Relaxed surfaces of CsTi2BiTe (I4mm)

Miller indices refer to the conventional cell with roughly a = 4.4 Å, c = 16.6 Å. A slab's termination, or an adsorbate's site, needn't be the most stable one. Unless it was free, the lattice is the bulk crystal's, which may come from another functional.

A (001) slab (4 Bi, 4 Cs, 4 Te and 8 Ti atoms, net moment 0.1 μB), relaxed in r2SCAN with the first 14 atoms held:
20
Lattice="6.2117 0 0 0 6.2117 0 0 0 33.4655" pbc="T T F"
Ti 1.553 1.553 12.457
Ti 4.659 1.553 12.457
Ti 1.553 4.659 12.457
Ti 4.659 4.659 12.457
Te 0 0 14.278
Te 3.106 3.106 14.278
Cs 3.106 0 16.733
Cs 0 3.106 16.733
Bi 0 0 19.128
Bi 3.106 3.106 19.128
Ti 1.553 1.553 20.999
Ti 4.659 1.553 20.999
Ti 1.553 4.659 20.999
Ti 4.659 4.659 20.999
Cs 0 0 8.508
Bi 3.106 0 10.584
Bi 0 3.106 10.584
Te 3.106 0 22.822
Te 0 3.106 22.822
Cs 3.106 3.106 24.775

A (001) slab (2 Bi, 2 Cs, 2 Te and 4 Ti atoms, net moment 0.2 μB), relaxed in r2SCAN with the first 4 atoms held:
10
Lattice="4.3923 0 0 0 4.3923 0 0 0 31.011" pbc="T T F"
Ti 2.196 0 12.457
Ti 0 2.196 12.457
Te 0 0 14.278
Cs 2.196 2.196 16.733
Cs 0 0 8.459
Bi 2.196 2.196 10.579
Bi 0 0 19.083
Ti 2.196 0 20.957
Ti 0 2.196 20.957
Te 2.196 2.196 22.733
